Relaxed structures: AlAs/Al0.75Ga0.25As on GaAs(110)

Each layer is strained to the substrate's lattice, and an alloy is one quasirandom cell.

A superlattice of the two layers (Al56As64Ga8), relaxed in r2SCAN:
128
Lattice="7.9917 0 0 0 11.302 0 0 0 32.09" pbc="T T T"
Al 0 0.001 1.003
Al 3.996 0.001 1.003
As 1.998 4.237 1.003
As 5.994 4.237 1.003
Al 0 5.652 1.003
Al 3.996 5.652 1.003
As 1.998 9.888 1.003
As 5.994 9.888 1.003
As 0 1.411 3.01
As 3.996 1.411 3.01
Al 1.998 2.827 3.01
Al 5.994 2.827 3.01
As 0 7.062 3.01
As 3.996 7.062 3.01
Al 1.998 8.478 3.01
Al 5.994 8.478 3.01
Al 0 0.001 5.017
Al 3.996 0.001 5.017
As 1.998 4.237 5.017
As 5.994 4.237 5.017
Al 0 5.652 5.017
Al 3.996 5.652 5.017
As 1.998 9.888 5.017
As 5.994 9.888 5.017
As 0 1.411 7.023
As 3.996 1.411 7.023
Al 1.998 2.827 7.023
Al 5.994 2.827 7.023
As 0 7.062 7.023
As 3.996 7.062 7.023
Al 1.998 8.478 7.023
Al 5.994 8.478 7.023
Al 0 0.001 9.03
Al 3.996 0.001 9.03
As 1.998 4.237 9.03
As 5.994 4.237 9.03
Al 0 5.652 9.03
Al 3.996 5.652 9.03
As 1.998 9.888 9.03
As 5.994 9.888 9.03
As 0 1.411 11.037
As 3.996 1.411 11.037
Al 1.998 2.827 11.037
Al 5.994 2.827 11.037
As 0 7.062 11.037
As 3.996 7.062 11.037
Al 1.998 8.478 11.037
Al 5.994 8.478 11.037
Al 0 0.001 13.044
Al 3.996 0.001 13.044
As 1.998 4.237 13.044
As 5.994 4.237 13.044
Al 0 5.652 13.044
Al 3.996 5.652 13.044
As 1.998 9.888 13.044
As 5.994 9.888 13.044
As 0 1.411 15.05
As 3.996 1.411 15.05
Al 1.998 2.827 15.05
Al 5.994 2.827 15.05
As 0 7.062 15.05
As 3.996 7.062 15.05
Al 1.998 8.478 15.05
Al 5.994 8.478 15.05
Al 0 0.001 17.054
As 1.999 4.236 17.056
As 5.993 4.238 17.055
Al 0.002 5.65 17.057
Al 3.994 5.65 17.057
As 1.998 9.887 17.058
As 5.994 9.886 17.056
Al 3.996 11.3 17.054
As 0.001 1.412 19.061
As 3.995 1.413 19.059
Al 1.997 2.828 19.06
Al 5.995 2.828 19.06
As 0 7.065 19.06
As 3.997 7.063 19.058
Al 2 8.474 19.062
Al 5.992 8.477 19.063
Ga 3.995 -0.001 21.066
Al 7.991 0.004 21.067
As 1.998 4.235 21.065
As 5.994 4.236 21.066
Ga 0.001 5.654 21.065
Ga 3.995 5.654 21.065
As 1.995 9.889 21.063
As 5.996 9.888 21.064
As 0 1.414 23.069
As 3.996 1.414 23.071
Al 1.997 2.828 23.07
Al 5.994 2.827 23.07
As 3.998 7.062 23.072
As 7.989 7.064 23.071
Ga 1.999 8.476 23.066
Al 5.992 8.481 23.066
Al 0 0.001 25.073
As 1.999 4.236 25.074
As 5.993 4.238 25.073
Al 0.002 5.65 25.075
Al 3.994 5.65 25.075
As 1.998 9.887 25.076
As 5.994 9.886 25.074
Al 3.996 11.3 25.072
As 0.001 1.412 27.079
As 3.995 1.413 27.077
Al 1.997 2.828 27.079
Al 5.995 2.828 27.078
As 0 7.065 27.078
As 3.997 7.063 27.077
Al 2 8.474 27.081
Al 5.992 8.477 27.081
Ga 3.995 -0.001 29.084
Al 7.991 0.004 29.085
As 1.998 4.235 29.083
As 5.994 4.236 29.084
Ga 0.001 5.654 29.083
Ga 3.995 5.654 29.083
As 1.995 9.889 29.081
As 5.996 9.888 29.082
As 0 1.414 31.087
As 3.996 1.414 31.089
Al 1.997 2.828 31.088
Al 5.994 2.827 31.088
As 3.998 7.062 31.09
As 7.989 7.064 31.089
Ga 1.999 8.476 31.085
Al 5.992 8.481 31.085
